Relaxed structures: Fm-3m ScAs(100) on Pm-3m BaSnO3(100)

5 cells of ScAs(100) on 4 of BaSnO3(100), with [031] along [010]; the film is strained by −4.7% and −4.7% in the plane and +1.9% along its normal. The learned potential PET-MAD placed the film on the substrate, for up to three pairs of terminations. DFT then relaxed up to 6 Å on each side of the interface, with the rest of the substrate held and the rest of the film rigid, and the same atoms of each slab alone.

The interface (25 As, 20 Ba, 60 O, 25 Sc and 20 Sn atoms), relaxed in r2SCAN+rVV10:
150
Lattice="8.2465 0 0 0 8.2465 0 0 0 46.08" pbc="T T F"
O 2.059 2.06 6.849
O 6.182 2.06 6.849
O 2.059 6.183 6.849
O 6.182 6.183 6.849
Ba 0.001 4.122 6.973
Ba 4.125 4.122 6.973
Ba 0.001 8.245 6.973
Ba 4.125 8.245 6.973
O 0 2.06 8.909
Sn 2.061 2.059 8.888
O 4.123 2.06 8.909
Sn 6.184 2.059 8.888
O 2.062 4.122 8.91
O 6.185 4.122 8.91
O 0 6.183 8.909
Sn 2.061 6.183 8.888
O 4.123 6.183 8.909
Sn 6.184 6.183 8.888
O 2.062 8.245 8.91
O 6.185 8.245 8.91
O 2.061 2.062 10.959
O 6.184 2.062 10.959
Ba 4.121 4.12 10.988
Ba 8.244 4.12 10.988
O 2.061 6.185 10.959
O 6.184 6.185 10.959
Ba 4.121 8.244 10.988
Ba 8.244 8.244 10.988
O 2.062 0 13.022
O 6.185 0 13.022
O 0 2.062 13.022
Sn 2.062 2.062 13.022
O 4.123 2.062 13.022
Sn 6.185 2.062 13.022
O 2.062 4.123 13.022
O 6.185 4.123 13.022
O 0 6.185 13.022
Sn 2.062 6.185 13.022
O 4.123 6.185 13.022
Sn 6.185 6.185 13.022
Ba 0 0 15.084
Ba 4.123 0 15.084
O 2.062 2.062 15.084
O 6.185 2.062 15.084
Ba 0 4.123 15.084
Ba 4.123 4.123 15.084
O 2.062 6.185 15.084
O 6.185 6.185 15.084
O 2.062 0 17.145
O 6.185 0 17.145
O 0 2.062 17.145
Sn 2.062 2.062 17.145
O 4.123 2.062 17.145
Sn 6.185 2.062 17.145
O 2.062 4.123 17.145
O 6.185 4.123 17.145
O 0 6.185 17.145
Sn 2.062 6.185 17.145
O 4.123 6.185 17.145
Sn 6.185 6.185 17.145
Ba 0 0 19.207
Ba 4.123 0 19.207
O 2.062 2.062 19.207
O 6.185 2.062 19.207
Ba 0 4.123 19.207
Ba 4.123 4.123 19.207
O 2.062 6.185 19.207
O 6.185 6.185 19.207
O 6.187 0.018 21.236
O 0.018 2.059 21.236
O 8.229 6.188 21.236
O 2.06 8.229 21.236
Sn 2.062 2.032 21.273
O 4.139 2.044 21.295
Sn 6.215 2.063 21.273
O 2.043 4.108 21.295
O 6.204 4.139 21.295
Sn 2.032 6.184 21.273
O 4.108 6.204 21.295
Sn 6.184 6.215 21.273
Ba 4.123 4.124 23.166
O 2.019 1.856 23.345
O 6.391 2.019 23.345
O 1.855 6.229 23.345
O 6.229 6.392 23.345
Ba 0 0.001 23.363
Ba 4.124 0.001 23.365
Ba 0 4.124 23.365
O 4.247 2.292 25.16
O 2.292 4.001 25.16
O 5.956 4.247 25.159
O 4.001 5.956 25.16
Sn 2.217 1.92 25.411
Sn 6.328 2.217 25.411
Sn 1.92 6.031 25.411
Sn 6.031 6.328 25.411
O 6.029 0.18 25.659
O 0.18 2.219 25.659
O 8.068 6.029 25.659
O 2.218 8.068 25.659
Sc 4.124 4.124 26.503
Sc 5.745 0.607 27.93
Sc 0.606 2.503 27.93
Sc 7.642 5.746 27.93
Sc 2.502 7.642 27.93
As 3.228 1.905 27.986
As 6.343 3.228 27.986
As 1.904 5.02 27.986
As 5.02 6.344 27.986
As 0.001 0.001 28.163
Sc 0 0.002 30.816
As 5.737 0.8 30.759
Sc 3.274 1.686 30.823
As 0.798 2.511 30.759
Sc 6.563 3.275 30.823
As 4.123 4.125 30.788
Sc 1.684 4.975 30.823
As 7.449 5.739 30.759
Sc 4.973 6.564 30.823
As 2.51 7.45 30.759
As 0 0.002 33.569
Sc 5.773 0.826 33.569
As 3.299 1.651 33.569
Sc 0.825 2.475 33.569
As 6.598 3.3 33.569
Sc 4.123 4.125 33.569
As 1.649 4.949 33.569
Sc 7.422 5.774 33.569
As 4.948 6.599 33.569
Sc 2.474 7.423 33.569
As 5.773 0.827 36.327
As 0.825 2.476 36.327
As 4.123 4.126 36.327
As 7.422 5.775 36.327
As 2.474 7.424 36.327
Sc 0.001 0.003 36.351
Sc 3.3 1.653 36.351
Sc 6.598 3.302 36.351
Sc 1.65 4.951 36.351
Sc 4.949 6.6 36.351
Sc 5.774 0.831 39.002
Sc 0.826 2.48 39.002
Sc 4.125 4.129 39.002
Sc 7.423 5.779 39.002
Sc 2.476 7.428 39.002
As 0.003 0.004 39.232
As 3.302 1.653 39.232
As 6.6 3.303 39.232
As 1.652 4.952 39.232
As 4.951 6.601 39.232

The strained slab of Fm-3m ScAs(100) alone (25 As and 25 Sc atoms), relaxed in r2SCAN+rVV10:
50
Lattice="8.2465 0 0 0 8.2465 0 0 0 25.6" pbc="T T F"
As 8.245 0.001 7.138
As 3.297 1.651 7.137
As 6.596 3.3 7.137
As 1.648 4.949 7.137
As 4.947 6.599 7.137
Sc 5.772 0.826 7.359
Sc 0.824 2.475 7.359
Sc 4.123 4.124 7.359
Sc 7.421 5.774 7.359
Sc 2.473 7.423 7.359
Sc 8.246 0.001 9.996
As 5.772 0.826 10.048
Sc 3.298 1.65 9.995
As 0.824 2.475 10.048
Sc 6.596 3.3 9.995
As 4.122 4.124 10.048
Sc 1.649 4.949 9.995
As 7.421 5.774 10.048
Sc 4.947 6.598 9.996
As 2.473 7.423 10.048
As -0.001 0.002 12.8
Sc 5.772 0.826 12.8
As 3.298 1.651 12.8
Sc 0.824 2.475 12.8
As 6.597 3.3 12.8
Sc 4.123 4.125 12.8
As 1.649 4.949 12.8
Sc 7.421 5.774 12.8
As 4.947 6.599 12.8
Sc 2.473 7.423 12.8
Sc 0 0.003 15.581
As 5.772 0.827 15.558
Sc 3.299 1.653 15.581
As 0.824 2.476 15.558
Sc 6.597 3.302 15.581
As 4.123 4.126 15.558
Sc 1.649 4.951 15.581
As 7.421 5.775 15.558
Sc 4.948 6.6 15.581
As 2.473 7.424 15.558
Sc 5.773 0.831 18.233
Sc 0.826 2.48 18.233
Sc 4.124 4.129 18.233
Sc 7.423 5.779 18.233
Sc 2.475 7.428 18.233
As 0.002 0.004 18.462
As 3.301 1.653 18.462
As 6.6 3.303 18.462
As 1.652 4.952 18.462
As 4.95 6.601 18.462

The interface (25 As, 20 Ba, 60 O, 25 Sc and 20 Sn atoms), relaxed in r2SCAN+rVV10:
150
Lattice="8.2465 0 0 0 8.2465 0 0 0 48" pbc="T T F"
Sn 2.06 2.06 7.47
O 4.122 2.059 7.452
Sn 6.183 2.06 7.47
O 8.245 2.059 7.452
O 2.064 4.122 7.452
O 6.187 4.122 7.452
Sn 2.06 6.184 7.47
O 4.122 6.182 7.452
Sn 6.183 6.184 7.47
O 8.245 6.182 7.452
O 2.064 8.245 7.452
O 6.187 8.245 7.452
Ba 4.122 4.12 9.443
Ba 8.245 4.12 9.443
Ba 4.122 8.243 9.443
Ba 8.245 8.243 9.443
O 2.062 2.061 9.496
O 6.185 2.061 9.496
O 2.062 6.184 9.496
O 6.185 6.184 9.496
O 0.001 2.061 11.552
Sn 2.062 2.06 11.558
O 4.124 2.061 11.552
Sn 6.186 2.06 11.558
O 2.064 4.122 11.553
O 6.187 4.122 11.553
O 0.001 6.184 11.552
Sn 2.062 6.183 11.558
O 4.124 6.184 11.552
Sn 6.186 6.183 11.558
O 2.064 8.245 11.553
O 6.187 8.245 11.553
Ba 0 0 13.613
Ba 4.123 0 13.613
O 2.062 2.062 13.613
O 6.185 2.062 13.613
Ba 0 4.123 13.613
Ba 4.123 4.123 13.613
O 2.062 6.185 13.613
O 6.185 6.185 13.613
O 2.062 0 15.675
O 6.185 0 15.675
O 0 2.062 15.675
Sn 2.062 2.062 15.675
O 4.123 2.062 15.675
Sn 6.185 2.062 15.675
O 2.062 4.123 15.675
O 6.185 4.123 15.675
O 0 6.185 15.675
Sn 2.062 6.185 15.675
O 4.123 6.185 15.675
Sn 6.185 6.185 15.675
Ba 0 0 17.736
Ba 4.123 0 17.736
O 2.062 2.062 17.736
O 6.185 2.062 17.736
Ba 0 4.123 17.736
Ba 4.123 4.123 17.736
O 2.062 6.185 17.736
O 6.185 6.185 17.736
O 2.062 0 19.798
O 6.185 0 19.798
O 0 2.062 19.798
Sn 2.062 2.062 19.798
O 4.123 2.062 19.798
Sn 6.185 2.062 19.798
O 2.062 4.123 19.798
O 6.185 4.123 19.798
O 0 6.185 19.798
Sn 2.062 6.185 19.798
O 4.123 6.185 19.798
Sn 6.185 6.185 19.798
Ba 0 0.001 21.844
Ba 4.124 -0.001 21.844
O 6.185 2.062 21.832
Ba 4.122 4.122 21.844
Ba 8.245 4.123 21.844
O 2.061 2.061 21.869
O 2.062 6.186 21.858
O 6.184 6.185 21.869
O 0.007 2.07 23.849
O 4.116 2.051 23.846
O 6.175 4.13 23.847
O 6.194 8.239 23.848
Sn 2.061 2.061 23.942
Sn 6.184 2.061 23.88
Sn 2.06 6.184 23.935
Sn 6.184 6.185 23.942
O 2.064 4.163 23.986
O 0.039 6.181 23.987
O 4.082 6.189 23.989
O 2.057 8.205 23.99
Ba 8.153 0.019 25.892
Ba 4.142 0.092 25.893
O 2.065 2.063 25.937
O 6.184 2.061 25.884
Ba 8.225 4.031 25.89
Ba 4.214 4.102 25.891
O 6.184 6.185 25.937
O 2.055 6.178 26.39
Sc 2.05 6.174 28.361
As 2.884 0.376 29.162
As 1.21 3.723 29.162
As 4.498 5.335 29.163
As 7.845 7.009 29.162
As 6.17 2.048 29.253
Sc 0.419 1.248 29.516
Sc 3.674 2.849 29.513
Sc 6.971 4.544 29.514
Sc 5.371 7.799 29.515
Sc 2.869 0.362 32.099
Sc 6.17 2.048 32.121
Sc 1.224 3.734 32.099
Sc 4.484 5.349 32.099
As 2.047 6.171 32.123
Sc 7.856 6.994 32.099
As 0.409 1.233 32.154
As 3.684 2.864 32.153
As 6.985 4.534 32.154
As 5.355 7.809 32.154
As 2.871 0.399 34.904
Sc 0.397 1.223 34.904
As 6.17 2.048 34.904
Sc 3.696 2.873 34.904
As 1.222 3.697 34.904
Sc 6.994 4.522 34.904
As 4.521 5.346 34.904
Sc 2.046 6.171 34.904
As 7.819 6.996 34.904
Sc 5.345 7.82 34.904
Sc 2.872 0.4 37.685
As 0.397 1.224 37.661
Sc 6.17 2.049 37.685
As 3.696 2.873 37.661
Sc 1.222 3.699 37.685
As 6.994 4.523 37.661
Sc 4.521 5.348 37.685
As 2.046 6.172 37.661
Sc 7.82 6.997 37.685
As 5.345 7.821 37.661
Sc 0.399 1.228 40.337
Sc 3.697 2.877 40.337
Sc 6.996 4.526 40.337
Sc 2.048 6.176 40.337
Sc 5.346 7.825 40.337
As 2.874 0.401 40.566
As 6.173 2.05 40.566
As 1.225 3.7 40.566
As 4.523 5.349 40.566
As 7.822 6.998 40.566
